Relaxed point defects in BaGe2O5 (Cmce)

Each is one defect in a periodic cell, named by the atoms that it adds and removes. Nearby atoms may have rearranged, and its site needn't be the most stable one. Unless it was free, the lattice is the bulk crystal's, which may come from another functional.

F in place of one O atom (Ba12FGe24O59, atomic moments summing to 0.8 μB), relaxed in HSE06:
96
Lattice="-8.319 -4.937 0 8.319 -4.937 0 0 0 14.3591" pbc="T T T"
Ba 0.002 -8.234 1.09
Ba -2.773 -3.315 1.137
Ba 2.775 -3.316 1.137
O -4.147 -5.82 1.32
O -1.432 -5.817 1.293
O 1.434 -5.818 1.294
O 4.15 -5.819 1.32
O -2.783 -8.205 1.414
O 2.786 -8.205 1.414
O 0.002 -3.264 1.418
O -1.281 -0.814 1.457
O 1.285 -0.815 1.456
Ge 0.001 -4.979 1.98
Ge -5.533 -4.948 2.053
Ge 5.536 -4.948 2.053
Ge -2.774 -6.63 2.572
Ge 2.777 -6.63 2.572
Ge 0.002 -1.744 2.621
O -2.781 -4.981 3.373
O 2.784 -4.981 3.373
O -4.168 -7.36 3.545
O -1.375 -7.37 3.516
O 1.379 -7.37 3.518
O 4.172 -7.36 3.543
O -1.381 -2.426 3.581
O 1.384 -2.426 3.581
O 0.002 -4.984 3.716
O -5.559 -4.977 3.784
O 5.562 -4.976 3.784
F 0.001 -0.124 3.811
Ge 0.002 -6.637 4.529
Ge -2.785 -1.71 4.577
Ge 2.788 -1.71 4.578
Ge -2.777 -4.99 5.116
Ge 2.78 -4.99 5.117
O 0.003 -8.092 5.741
O -2.806 -3.308 5.705
O 2.808 -3.308 5.704
O -4.169 -5.869 5.812
O 4.17 -5.87 5.812
O -1.349 -5.824 5.787
O 1.351 -5.824 5.787
Ge 0.001 -0.066 5.751
O -1.545 -1.025 5.89
O 1.547 -1.024 5.89
Ba 0.001 -3.382 5.988
Ba -5.54 -3.328 5.981
Ba 5.542 -3.327 5.981
Ba -5.535 -6.563 8.334
Ba 0.002 -6.556 8.293
Ba 5.537 -6.564 8.334
O -1.437 -8.977 8.515
O 1.439 -8.978 8.514
O -1.345 -4.054 8.513
O 1.347 -4.053 8.514
O -4.195 -4.049 8.518
O 4.198 -4.049 8.517
O -2.771 -6.608 8.616
O 2.773 -6.608 8.616
O 0.001 -1.684 8.618
Ge 0.001 -9.843 9.164
Ge -2.77 -4.909 9.193
Ge 2.773 -4.909 9.193
Ge -2.773 -8.19 9.775
Ge 2.775 -8.19 9.775
Ge 0.001 -3.256 9.774
O -5.542 -4.906 10.585
O 0.001 -4.907 10.582
O 5.544 -4.906 10.585
O -1.392 -7.457 10.766
O 1.392 -7.457 10.764
O -4.163 -2.523 10.771
O -1.384 -2.525 10.766
O 1.384 -2.525 10.768
O 4.163 -2.523 10.768
O 0.001 -9.836 10.909
O -2.772 -4.904 10.933
O 2.773 -4.904 10.933
Ge 0.001 -8.192 11.724
Ge -2.772 -3.255 11.741
Ge 2.774 -3.254 11.741
Ge -5.542 -4.908 12.321
Ge 0.001 -4.911 12.319
Ge 5.544 -4.907 12.321
O 0.001 -6.613 12.903
O -2.766 -1.671 12.913
O 2.768 -1.671 12.913
O -1.343 -8.998 13.002
O 1.345 -8.997 13.001
O -4.117 -4.053 13.006
O -1.423 -4.052 13.004
O 1.425 -4.053 13.005
O 4.119 -4.052 13.005
Ba 0.001 -1.619 13.146
Ba -2.774 -6.554 13.162
Ba 2.776 -6.554 13.162

F in place of one O atom (Ba12FGe24O59, charge -1), relaxed in HSE06:
96
Lattice="-8.319 -4.937 0 8.319 -4.937 0 0 0 14.3591" pbc="T T T"
Ba 0.002 -8.272 1.136
Ba -2.76 -3.327 1.147
Ba 2.763 -3.327 1.147
O -4.121 -5.834 1.314
O -1.424 -5.839 1.313
O 1.428 -5.839 1.314
O 4.125 -5.833 1.314
O -2.779 -8.217 1.413
O 2.783 -8.217 1.413
O 0.002 -3.28 1.434
O -1.331 -0.878 1.351
O 1.335 -0.878 1.352
Ge -5.537 -4.977 2.011
Ge 0.002 -4.987 2.004
Ge 5.54 -4.977 2.011
Ge -2.778 -6.636 2.58
Ge 2.78 -6.636 2.579
Ge 0.001 -1.69 2.614
O -2.772 -4.984 3.381
O 2.774 -4.984 3.381
F 0.001 -0.068 3.436
O -1.388 -7.377 3.543
O 1.39 -7.378 3.542
O -4.179 -7.351 3.553
O 4.181 -7.351 3.553
O -1.38 -2.418 3.565
O 1.382 -2.418 3.566
O -5.553 -4.979 3.744
O 0.001 -5.016 3.74
O 5.555 -4.978 3.744
Ge 0.001 -6.68 4.56
Ge -2.749 -1.685 4.576
Ge 2.752 -1.685 4.576
Ge -2.772 -4.984 5.124
Ge 2.774 -4.984 5.124
O -2.786 -3.296 5.702
O 2.788 -3.296 5.701
O 0.002 -8.139 5.771
O -4.181 -5.848 5.805
O -1.351 -5.83 5.803
O 1.354 -5.831 5.802
O 4.183 -5.849 5.805
Ba -5.548 -3.335 5.911
Ba 0.001 -3.347 5.941
Ba 5.55 -3.335 5.91
O -1.515 -0.983 5.886
O 1.518 -0.982 5.885
Ge 0.001 -0.049 6.375
Ba -5.527 -6.557 8.347
Ba 5.53 -6.556 8.347
Ba 0.002 -6.514 8.302
O -1.522 -8.886 8.522
O 1.524 -8.887 8.52
O -1.344 -4.053 8.533
O 1.346 -4.053 8.533
O -4.172 -4.018 8.521
O 4.175 -4.019 8.521
O -2.795 -6.578 8.628
O 2.798 -6.578 8.627
O 0.001 -1.752 8.648
Ge 0.001 -9.812 8.953
Ge -2.773 -4.891 9.208
Ge 2.775 -4.892 9.208
Ge -2.778 -8.172 9.778
Ge 2.78 -8.172 9.778
Ge 0.001 -3.251 9.798
O -5.515 -4.904 10.58
O 0.001 -4.904 10.605
O 5.518 -4.904 10.581
O 0.002 -9.798 10.734
O -1.409 -7.432 10.789
O 1.411 -7.432 10.787
O -4.16 -2.522 10.789
O -1.387 -2.53 10.804
O 1.388 -2.53 10.805
O 4.161 -2.522 10.788
O -2.771 -4.904 10.95
O 2.773 -4.904 10.95
Ge 0.001 -8.223 11.663
Ge -2.775 -3.263 11.762
Ge 2.777 -3.263 11.762
Ge -5.535 -4.928 12.311
Ge 0.001 -4.931 12.343
Ge 5.537 -4.928 12.312
O 0.001 -6.635 12.909
O -2.78 -1.683 12.926
O 2.782 -1.683 12.925
O -1.327 -9.037 12.959
O 1.329 -9.037 12.958
O -4.123 -4.067 13.02
O -1.424 -4.07 13.028
O 1.426 -4.07 13.029
O 4.126 -4.066 13.019
Ba 0.001 -1.62 13.122
Ba -2.757 -6.577 13.168
Ba 2.76 -6.577 13.168

Y in place of one Ba atom (Ba11Ge24O60Y, charge +1), loosely relaxed in r2SCAN:
96
Lattice="-8.319 -4.937 0 8.319 -4.937 0 0 0 14.3591" pbc="T T T"
Ba -2.769 -3.328 1.077
Ba 2.77 -3.331 1.077
O 1.353 -5.961 1.333
O -1.36 -5.948 1.327
O -4.117 -5.844 1.301
O 4.117 -5.84 1.299
O -1.281 -0.803 1.324
O 1.283 -0.801 1.323
O -2.594 -8.222 1.425
O 2.597 -8.222 1.426
O 0.002 -3.287 1.416
Y 0.007 -8.223 1.791
Ge -5.545 -4.99 1.996
Ge -0.002 -4.98 2.032
Ge 5.547 -4.989 1.995
Ge -2.762 -6.647 2.565
Ge 2.766 -6.648 2.567
Ge 0.002 -1.69 2.571
O 0.003 -9.867 3.401
O -2.726 -4.994 3.359
O 2.729 -4.994 3.358
O -1.288 -7.389 3.505
O 1.301 -7.393 3.516
O 4.138 -7.385 3.544
O -1.398 -2.404 3.533
O 1.408 -2.404 3.526
O -4.128 -7.385 3.551
O -5.517 -4.974 3.74
O 5.523 -4.973 3.74
O 0.003 -4.959 3.777
Ge -2.786 -1.698 4.545
Ge 2.79 -1.698 4.546
Ge 0.003 -6.598 4.631
Ge -2.778 -4.976 5.106
Ge 2.779 -4.976 5.106
Ge 0.001 -0.026 5.167
O -2.77 -3.276 5.693
O 2.772 -3.276 5.692
O 0 -8.199 5.751
O -1.363 -5.86 5.808
O 1.365 -5.857 5.812
O -4.194 -5.842 5.804
O 4.196 -5.844 5.8
O -1.429 -0.898 5.81
O 1.431 -0.899 5.808
Ba -5.532 -3.331 6.1
Ba 0.002 -3.316 6.073
Ba 5.532 -3.333 6.101
Ba -5.544 -6.556 8.372
Ba 0.003 -6.554 8.394
Ba 5.545 -6.553 8.372
O -1.428 -8.986 8.512
O 1.431 -8.988 8.51
O -4.198 -4.046 8.51
O -1.345 -4.045 8.504
O 1.347 -4.044 8.506
O 4.2 -4.047 8.508
O -2.772 -6.607 8.612
O 2.775 -6.607 8.612
O 0.001 -1.668 8.606
Ge 0.001 -9.84 9.209
Ge -2.77 -4.902 9.205
Ge 2.773 -4.902 9.205
Ge -2.77 -8.182 9.793
Ge 2.771 -8.182 9.793
Ge 0.001 -3.236 9.786
O -5.536 -4.904 10.595
O 0.001 -4.89 10.592
O 5.537 -4.904 10.594
O -1.38 -7.448 10.765
O 1.379 -7.449 10.763
O -4.159 -2.508 10.771
O -1.392 -2.501 10.76
O 1.391 -2.501 10.765
O 4.158 -2.507 10.767
O 0.001 -9.839 10.949
O -2.767 -4.9 10.95
O 2.768 -4.9 10.949
Ge 0 -8.186 11.782
Ge -2.77 -3.241 11.757
Ge 2.772 -3.241 11.757
Ge -5.543 -4.903 12.341
Ge 0.001 -4.893 12.337
Ge 5.545 -4.902 12.341
O 0.001 -6.595 12.915
O -2.777 -1.671 12.934
O 2.779 -1.671 12.934
O -1.346 -8.979 13.027
O 1.348 -8.978 13.026
O -4.114 -4.044 13.035
O -1.426 -4.032 13.03
O 1.429 -4.034 13.032
O 4.116 -4.043 13.034
Ba -2.736 -6.573 13.174
Ba 2.738 -6.572 13.173
Ba 0 -1.567 13.189

Y in place of one Ba atom (Ba11Ge24O60Y, charge -1), loosely relaxed in r2SCAN:
96
Lattice="-8.319 -4.937 0 8.319 -4.937 0 0 0 14.3591" pbc="T T T"
Ba -2.557 -3.301 1.16
Ba 2.54 -3.327 1.165
O -0.003 -2.574 1.176
O -1.386 -6.442 1.339
O 1.4 -6.376 1.339
O -4.124 -5.888 1.349
O 4.138 -5.895 1.35
O -7.009 -5.322 1.432
O 7.023 -5.295 1.43
O -5.25 -3.273 1.454
O 5.201 -3.275 1.456
Ge -0.022 -5.131 1.724
Y 0.024 -8.283 1.863
Ge -5.415 -4.907 2.08
Ge 5.425 -4.901 2.078
Ge -2.803 -6.733 2.576
Ge 2.807 -6.717 2.576
Ge 0.004 -1.51 2.564
O -2.716 -5.039 3.345
O 2.73 -5.031 3.355
O -1.4 -2.312 3.534
O 1.404 -2.317 3.539
O 0.01 -9.835 3.569
O -1.373 -7.517 3.615
O 1.38 -7.506 3.611
O 0.002 -5.127 3.584
O -4.128 -7.368 3.702
O 4.137 -7.371 3.687
O -5.454 -4.946 3.836
O 5.464 -4.946 3.833
Ge -0.001 -6.632 4.577
Ge -2.776 -1.679 4.593
Ge 2.779 -1.678 4.599
Ge -2.792 -4.988 5.095
Ge 2.793 -4.985 5.104
Ge 0.001 -0.021 5.308
O -2.741 -3.291 5.708
O 2.743 -3.289 5.719
O -1.357 -5.837 5.795
O 1.357 -5.835 5.798
O 0.004 -8.186 5.852
O -4.185 -5.819 5.884
O 4.189 -5.824 5.881
Ba -0.001 -3.368 5.905
O -1.436 -0.913 5.902
O 1.44 -0.912 5.903
Ba -5.522 -3.31 6.071
Ba 5.526 -3.311 6.07
Ba -0.001 -6.54 8.342
Ba -5.553 -6.546 8.358
Ba 5.552 -6.546 8.357
O -1.433 -8.978 8.493
O 1.432 -8.978 8.494
O -4.197 -4.026 8.51
O -1.345 -4.038 8.492
O 1.342 -4.038 8.493
O 4.195 -4.028 8.508
O -2.781 -6.595 8.603
O 2.78 -6.595 8.603
O -0.001 -1.656 8.605
Ge -0.001 -9.822 9.191
Ge -2.77 -4.892 9.199
Ge 2.768 -4.891 9.199
Ge -2.775 -8.167 9.786
Ge 2.773 -8.167 9.787
Ge -0.002 -3.227 9.774
O -5.538 -4.895 10.579
O -0.002 -4.877 10.582
O 5.535 -4.896 10.576
O -1.374 -7.428 10.725
O 1.371 -7.428 10.726
O -4.16 -2.505 10.773
O -1.399 -2.501 10.751
O 1.395 -2.5 10.753
O 4.155 -2.505 10.77
O -0.001 -9.812 10.926
O -2.769 -4.901 10.941
O 2.765 -4.9 10.941
Ge -0.002 -8.157 11.756
Ge -2.772 -3.246 11.764
Ge 2.769 -3.244 11.764
Ge -5.53 -4.895 12.329
Ge -0.003 -4.879 12.331
Ge 5.527 -4.896 12.325
O -0.002 -6.583 12.884
O -2.774 -1.659 12.925
O 2.771 -1.659 12.925
O -1.367 -8.948 12.978
O 1.363 -8.947 12.982
O 4.095 -4.05 13.018
O -4.099 -4.049 13.023
O -1.435 -4.03 13.018
O 1.429 -4.031 13.018
Ba -0.001 -1.492 13.224
Ba -2.758 -6.6 13.289
Ba 2.755 -6.595 13.283

Y in place of one Ba atom (Ba11Ge24O60Y, charge +1), relaxed in HSE06:
96
Lattice="-8.319 -4.937 0 8.319 -4.937 0 0 0 14.3591" pbc="T T T"
Ba -2.77 -3.331 1.079
Ba 2.771 -3.333 1.079
O -1.359 -5.95 1.342
O 1.352 -5.963 1.347
O -4.12 -5.841 1.309
O 4.12 -5.837 1.308
O -1.284 -0.806 1.338
O 1.286 -0.803 1.337
O -2.594 -8.226 1.439
O 2.596 -8.228 1.441
O 0.001 -3.294 1.424
Y 0.006 -8.23 1.824
Ge -5.545 -4.994 1.999
Ge -0.001 -4.984 2.031
Ge 5.547 -4.992 1.998
Ge -2.765 -6.647 2.568
Ge 2.768 -6.648 2.57
Ge 0.002 -1.691 2.573
O -2.726 -5.003 3.366
O 2.73 -5.003 3.365
O -8.316 -4.935 3.408
O -4.13 -7.379 3.547
O -1.289 -7.384 3.508
O 1.299 -7.388 3.518
O 4.14 -7.379 3.54
O -1.396 -2.396 3.533
O 1.405 -2.396 3.527
O -5.519 -4.98 3.737
O 5.524 -4.979 3.736
O 0.003 -4.968 3.771
Ge -2.787 -1.697 4.54
Ge 2.791 -1.697 4.54
Ge 0.002 -6.595 4.632
Ge -2.779 -4.979 5.106
Ge 2.78 -4.978 5.106
Ge 0.001 -0.029 5.17
O 0 -8.204 5.741
O -2.77 -3.281 5.681
O 2.772 -3.281 5.681
O -1.365 -5.858 5.8
O 1.366 -5.856 5.803
O -4.192 -5.845 5.794
O 4.194 -5.846 5.791
O -1.427 -0.897 5.801
O 1.43 -0.899 5.799
Ba -5.53 -3.34 6.098
Ba 0.001 -3.316 6.068
Ba 5.531 -3.341 6.098
Ba -5.544 -6.551 8.394
Ba 0.002 -6.551 8.419
Ba 5.547 -6.55 8.394
O -1.427 -8.986 8.521
O 1.429 -8.987 8.52
O -4.196 -4.044 8.519
O -1.347 -4.044 8.514
O 1.349 -4.043 8.516
O 4.199 -4.045 8.517
O -2.773 -6.602 8.622
O 2.776 -6.602 8.622
O 0.002 -1.663 8.616
Ge 0.002 -9.836 9.207
Ge -2.77 -4.899 9.204
Ge 2.773 -4.899 9.204
Ge -2.77 -8.182 9.795
Ge 2.772 -8.182 9.795
Ge 0.001 -3.235 9.788
O -5.535 -4.896 10.596
O 0.001 -4.88 10.596
O 5.536 -4.897 10.596
O -1.379 -7.455 10.762
O 1.38 -7.455 10.76
O -4.159 -2.514 10.77
O -1.391 -2.507 10.76
O 1.391 -2.507 10.764
O 4.159 -2.514 10.767
O 0.001 -9.831 10.941
O -2.767 -4.892 10.942
O 2.768 -4.891 10.942
Ge 0.001 -8.186 11.776
Ge -2.77 -3.241 11.752
Ge 2.772 -3.241 11.752
Ge -5.541 -4.901 12.337
Ge 0.001 -4.888 12.335
Ge 5.543 -4.901 12.337
O 0.001 -6.588 12.897
O -2.777 -1.666 12.92
O 2.779 -1.666 12.92
O -1.35 -8.98 13.007
O 1.352 -8.979 13.007
O -4.115 -4.044 13.022
O -1.425 -4.032 13.019
O 1.427 -4.033 13.021
O 4.117 -4.043 13.021
Ba -2.732 -6.572 13.16
Ba 2.735 -6.571 13.158
Ba 0.001 -1.557 13.176

Y in place of one Ba atom (Ba11Ge24O60Y, atomic moments summing to 0.8 μB), loosely relaxed in HSE06:
96
Lattice="-8.319 -4.937 0 8.319 -4.937 0 0 0 14.3591" pbc="T T T"
Ba -2.769 -3.336 1.12
Ba 2.77 -3.336 1.12
O 1.349 -5.963 1.339
O -1.36 -5.948 1.334
O -4.116 -5.847 1.305
O 4.115 -5.843 1.304
O -1.282 -0.813 1.325
O 1.283 -0.811 1.324
O -2.575 -8.22 1.417
O 2.579 -8.224 1.418
O 0.002 -3.289 1.405
Y 0.007 -8.221 1.851
Ge -5.55 -4.988 1.975
Ge -0.002 -4.98 2.016
Ge 5.552 -4.985 1.973
Ge -2.763 -6.642 2.566
Ge 2.767 -6.644 2.568
Ge 0.002 -1.688 2.57
O 0.003 -9.871 3.422
O -2.728 -5 3.386
O 2.731 -5.001 3.386
O -1.293 -7.381 3.523
O 1.304 -7.385 3.533
O 4.141 -7.378 3.547
O -1.395 -2.398 3.539
O 1.405 -2.398 3.533
O -4.131 -7.377 3.553
O -5.518 -4.981 3.72
O 5.524 -4.981 3.719
O 0.003 -4.966 3.762
Ge -2.785 -1.692 4.547
Ge 2.789 -1.692 4.547
Ge 0.002 -6.59 4.64
Ge -2.777 -4.971 5.131
Ge 2.778 -4.97 5.131
Ge 0.001 -0.021 5.187
O -2.769 -3.276 5.714
O 2.771 -3.275 5.713
O 0 -8.198 5.768
O -1.362 -5.854 5.819
O 1.363 -5.853 5.821
O -4.194 -5.842 5.807
O 4.195 -5.843 5.804
O -1.429 -0.893 5.813
O 1.431 -0.895 5.811
Ba 0 -3.312 6.025
Ba -5.529 -3.342 6.057
Ba 5.531 -3.341 6.057
Ba 0.001 -6.551 8.389
Ba 5.548 -6.551 8.361
Ba -5.544 -6.549 8.361
O -1.429 -8.988 8.516
O 1.431 -8.989 8.515
O -4.196 -4.044 8.517
O -1.346 -4.046 8.515
O 1.349 -4.045 8.517
O 4.199 -4.045 8.515
O -2.775 -6.604 8.619
O 2.777 -6.604 8.62
O 0.002 -1.667 8.613
Ge 0.001 -9.838 9.198
Ge -2.77 -4.902 9.202
Ge 2.774 -4.902 9.202
Ge -2.771 -8.185 9.789
Ge 2.773 -8.186 9.79
Ge 0.001 -3.239 9.786
O -5.534 -4.9 10.595
O 0.001 -4.883 10.597
O 5.535 -4.9 10.595
O -1.379 -7.457 10.754
O 1.379 -7.457 10.751
O -4.16 -2.519 10.769
O -1.392 -2.511 10.758
O 1.391 -2.511 10.762
O 4.16 -2.518 10.765
O 0.001 -9.835 10.932
O -2.767 -4.895 10.941
O 2.769 -4.895 10.941
Ge 0.001 -8.189 11.766
Ge -2.771 -3.244 11.753
Ge 2.773 -3.244 11.753
Ge -5.538 -4.904 12.336
Ge 0.002 -4.889 12.337
Ge 5.541 -4.904 12.336
O 0.001 -6.593 12.891
O -2.777 -1.669 12.918
O 2.78 -1.669 12.918
O -1.349 -8.98 12.997
O 1.351 -8.98 12.997
O -4.114 -4.045 13.022
O -1.426 -4.032 13.017
O 1.429 -4.034 13.019
O 4.116 -4.043 13.02
Ba -2.731 -6.573 13.19
Ba 2.734 -6.575 13.188
Ba 0.002 -1.556 13.202

Y in place of one Ba atom (Ba11Ge24O60Y, charge -1), loosely relaxed in HSE06:
96
Lattice="-8.319 -4.937 0 8.319 -4.937 0 0 0 14.3591" pbc="T T T"
Ba -2.546 -3.308 1.172
Ba 2.53 -3.331 1.178
O -0.003 -2.561 1.17
O -1.383 -6.457 1.345
O 1.397 -6.392 1.345
O -4.125 -5.888 1.359
O 4.14 -5.895 1.361
O -7.008 -5.303 1.442
O 7.021 -5.277 1.44
O -5.239 -3.276 1.464
O 5.19 -3.278 1.465
Ge -0.023 -5.148 1.724
Y 0.023 -8.278 1.892
Ge -5.412 -4.905 2.079
Ge 5.422 -4.899 2.078
Ge -2.8 -6.736 2.576
Ge 2.804 -6.721 2.577
Ge 0.004 -1.504 2.557
O -2.716 -5.051 3.353
O 2.729 -5.043 3.362
O -1.399 -2.302 3.527
O 1.403 -2.306 3.531
O 0.009 -9.839 3.569
O -1.374 -7.515 3.62
O 1.379 -7.504 3.616
O 0.001 -5.135 3.579
O -4.131 -7.361 3.698
O 4.139 -7.364 3.685
O -5.454 -4.953 3.827
O 5.463 -4.953 3.826
Ge -0.001 -6.629 4.572
Ge -2.775 -1.678 4.586
Ge 2.777 -1.678 4.591
Ge -2.79 -4.993 5.096
Ge 2.791 -4.991 5.105
Ge 0.001 -0.022 5.304
O -2.738 -3.296 5.694
O 2.74 -3.294 5.703
O 0.004 -8.19 5.84
O -1.356 -5.838 5.788
O 1.356 -5.837 5.791
O -4.183 -5.822 5.87
O 4.186 -5.827 5.868
Ba 0 -3.372 5.885
O -1.434 -0.912 5.888
O 1.437 -0.912 5.889
Ba -5.519 -3.32 6.06
Ba 5.522 -3.319 6.059
Ba -5.553 -6.539 8.37
Ba 0 -6.534 8.361
Ba 5.552 -6.538 8.37
O -1.431 -8.977 8.507
O 1.43 -8.978 8.507
O -4.192 -4.025 8.521
O -1.347 -4.037 8.505
O 1.345 -4.037 8.506
O 4.19 -4.026 8.519
O -2.781 -6.59 8.615
O 2.78 -6.591 8.615
O -0.001 -1.651 8.618
Ge 0 -9.819 9.193
Ge -2.769 -4.889 9.201
Ge 2.767 -4.889 9.201
Ge -2.777 -8.167 9.789
Ge 2.775 -8.167 9.791
Ge -0.001 -3.227 9.78
O -5.538 -4.888 10.584
O -0.002 -4.869 10.591
O 5.535 -4.889 10.581
O -1.376 -7.437 10.726
O 1.373 -7.437 10.726
O -1.4 -2.507 10.75
O -4.158 -2.512 10.775
O 1.396 -2.506 10.752
O 4.155 -2.512 10.771
O -0.001 -9.806 10.922
O -2.769 -4.894 10.937
O 2.765 -4.893 10.937
Ge -0.002 -8.158 11.752
Ge -2.769 -3.247 11.762
Ge 2.767 -3.246 11.761
Ge -5.53 -4.895 12.326
Ge -0.002 -4.878 12.333
Ge 5.527 -4.896 12.323
O -0.002 -6.58 12.872
O -2.772 -1.655 12.916
O 2.77 -1.655 12.915
O -1.37 -8.951 12.967
O 1.366 -8.95 12.97
O -4.104 -4.047 13.009
O -1.433 -4.03 13.009
O 1.428 -4.031 13.011
O 4.1 -4.048 13.006
Ba 0 -1.491 13.222
Ba -2.752 -6.592 13.294
Ba 2.748 -6.588 13.286

Ti in place of one Ba atom (Ba11Ge24O60Ti, charge +2), loosely relaxed in r2SCAN:
96
Lattice="-8.319 -4.937 0 8.319 -4.937 0 0 0 14.3591" pbc="T T T"
Ba 2.752 -3.414 0.915
Ba -2.859 -3.376 0.972
O -1.541 -5.751 1.213
O -4.243 -5.925 1.336
O 4.082 -5.792 1.26
O -7.278 -5.263 1.307
O -2.772 -8.207 1.39
O -1.431 -1.031 1.37
O 1.207 -6.191 1.473
O 0.021 -3.299 1.459
O 2.539 -8.257 1.637
Ge -0.108 -5.034 2.031
Ge 5.551 -4.953 1.987
Ge -5.654 -5.197 2.147
Ti 0.581 -8.213 2.285
Ge -2.749 -6.634 2.443
Ge -0.021 -1.624 2.475
Ge 2.939 -6.61 2.557
O 1.794 -1.956 3.045
O -0.915 -7.32 3.174
O -2.577 -5.005 3.32
O 2.787 -4.974 3.333
O 0.077 -9.729 3.411
O -3.942 -2.384 3.424
O 1.513 -7.41 3.717
O -3.885 -7.302 3.728
O 5.657 -4.928 3.736
O -5.295 -4.852 3.843
O 0.123 -4.935 3.774
O -1.058 -2.264 3.807
Ge -5.391 -6.549 4.591
Ge -2.691 -1.643 4.576
Ge 0.04 -6.534 4.683
Ge -2.796 -4.961 5.055
Ge 2.78 -4.949 5.087
Ge 8.285 -4.949 5.194
O 2.709 -3.225 5.586
O -0.031 -8.162 5.727
O -1.382 -5.893 5.732
O 4.19 -5.835 5.749
O -2.748 -3.26 5.652
O 1.406 -0.941 5.704
O 1.375 -5.804 5.843
O -4.169 -5.791 5.896
O 6.855 -5.745 5.905
Ba -5.514 -3.313 6.196
Ba -0.027 -3.312 6.193
Ba 5.51 -3.316 6.192
Ba -0.031 -6.571 8.441
Ba 5.517 -6.566 8.406
Ba 2.744 -1.63 8.415
O -1.458 -8.995 8.497
O 1.398 -9.019 8.47
O -4.226 -4.052 8.507
O -1.384 -4.07 8.48
O 1.319 -4.055 8.496
O 4.156 -4.064 8.475
O -2.805 -6.626 8.598
O 2.747 -6.629 8.592
O -0.029 -1.69 8.585
Ge -2.803 -4.922 9.192
Ge 2.74 -4.925 9.184
Ge 8.288 -4.921 9.183
Ge -2.805 -8.199 9.781
Ge 2.738 -8.208 9.782
Ge -0.039 -3.248 9.779
O -5.571 -4.937 10.564
O -0.047 -4.902 10.567
O 5.477 -4.932 10.551
O 1.325 -7.478 10.714
O -1.445 -2.516 10.73
O 4.107 -2.532 10.738
O -1.424 -7.472 10.756
O -4.213 -2.533 10.778
O 1.341 -2.519 10.769
O -2.808 -4.927 10.935
O 2.713 -4.928 10.926
O 8.275 -4.93 10.918
Ge -2.807 -3.271 11.743
Ge 2.73 -3.272 11.735
Ge -0.039 -8.222 11.769
Ge -5.573 -4.944 12.311
Ge -0.049 -4.917 12.311
Ge 5.498 -4.945 12.297
O -0.035 -6.616 12.874
O -2.828 -1.703 12.911
O 2.736 -1.707 12.925
O -1.399 -9.028 12.974
O 1.325 -8.999 12.96
O -4.154 -4.088 13.022
O 1.382 -4.074 13.019
O 4.069 -4.083 12.985
O -1.462 -4.036 12.998
Ba 2.671 -6.625 13.115
Ba -2.747 -6.626 13.154
Ba -0.051 -1.552 13.16

Ti in place of one Ba atom (Ba11Ge24O60Ti, atomic moments summing to 1.7 μB), loosely relaxed in r2SCAN:
96
Lattice="-8.319 -4.937 0 8.319 -4.937 0 0 0 14.3591" pbc="T T T"
Ba -2.785 -3.312 1.073
Ba 2.758 -3.324 1.084
O -4.179 -5.855 1.325
O 4.111 -5.777 1.306
O -1.504 -5.733 1.255
O -7.092 -5.622 1.344
O -2.783 -8.184 1.396
O 2.674 -8.175 1.447
O 1.363 -5.936 1.37
O 0.004 -3.272 1.429
O -1.361 -0.938 1.369
Ge -5.558 -4.958 2.024
Ge -0.044 -5.002 1.996
Ge 5.572 -4.932 1.999
Ti 0.393 -8.363 2.08
Ge -2.709 -6.637 2.52
Ge 2.829 -6.589 2.57
Ge 0.002 -1.693 2.583
O -1.129 -7.346 3.32
O -2.695 -4.985 3.361
O 2.796 -4.948 3.387
O 4.237 -7.35 3.501
O 1.51 -2.365 3.452
O 0.001 -0.025 3.451
O 1.468 -7.371 3.645
O -4.002 -7.342 3.66
O 0.06 -4.95 3.748
O -1.289 -2.412 3.679
O 5.588 -4.952 3.752
O -5.465 -4.948 3.773
Ge 2.837 -1.686 4.549
Ge 0.032 -6.584 4.594
Ge -2.752 -1.68 4.556
Ge -2.793 -4.973 5.099
Ge 2.777 -4.958 5.129
Ge -0.01 -0.035 5.204
O -0.016 -8.19 5.734
O -2.779 -3.278 5.708
O 2.771 -3.256 5.707
O -1.369 -5.888 5.753
O 1.349 -5.813 5.834
O 4.192 -5.845 5.799
O 1.423 -0.919 5.817
O -4.2 -5.812 5.851
O -1.446 -0.874 5.875
Ba -5.534 -3.326 6.075
Ba -0.012 -3.329 6.064
Ba 5.531 -3.329 6.094
Ba -5.564 -6.554 8.343
Ba 5.53 -6.56 8.345
Ba -0.014 -6.555 8.367
O -1.444 -8.988 8.483
O 1.411 -8.998 8.468
O -1.365 -4.059 8.472
O -4.212 -4.04 8.493
O 1.334 -4.043 8.489
O 4.178 -4.05 8.478
O -2.794 -6.611 8.587
O 2.763 -6.608 8.587
O -0.015 -1.676 8.58
Ge -0.017 -9.844 9.177
Ge -2.788 -4.907 9.186
Ge 2.756 -4.906 9.188
Ge -2.794 -8.185 9.77
Ge 2.755 -8.187 9.768
Ge -0.019 -3.231 9.767
O -5.551 -4.92 10.55
O 5.499 -4.918 10.548
O -0.025 -4.888 10.558
O -1.402 -7.457 10.734
O 1.343 -7.46 10.706
O -1.431 -2.506 10.717
O 4.128 -2.521 10.738
O -4.192 -2.521 10.768
O 1.365 -2.508 10.758
O -0.025 -9.855 10.913
O -2.788 -4.913 10.93
O 2.736 -4.913 10.932
Ge -2.789 -3.253 11.742
Ge 2.751 -3.255 11.747
Ge -0.02 -8.202 11.751
Ge -5.543 -4.923 12.297
Ge -0.017 -4.891 12.303
Ge 5.509 -4.924 12.295
O -0.015 -6.595 12.861
O -2.802 -1.682 12.909
O 2.763 -1.682 12.914
O -1.38 -9.004 12.963
O 1.347 -8.989 12.953
O -4.127 -4.066 13.016
O 4.089 -4.059 12.998
O -1.44 -4.022 12.992
O 1.406 -4.043 13.018
Ba -2.731 -6.604 13.232
Ba 2.694 -6.599 13.23
Ba -0.022 -1.533 13.24
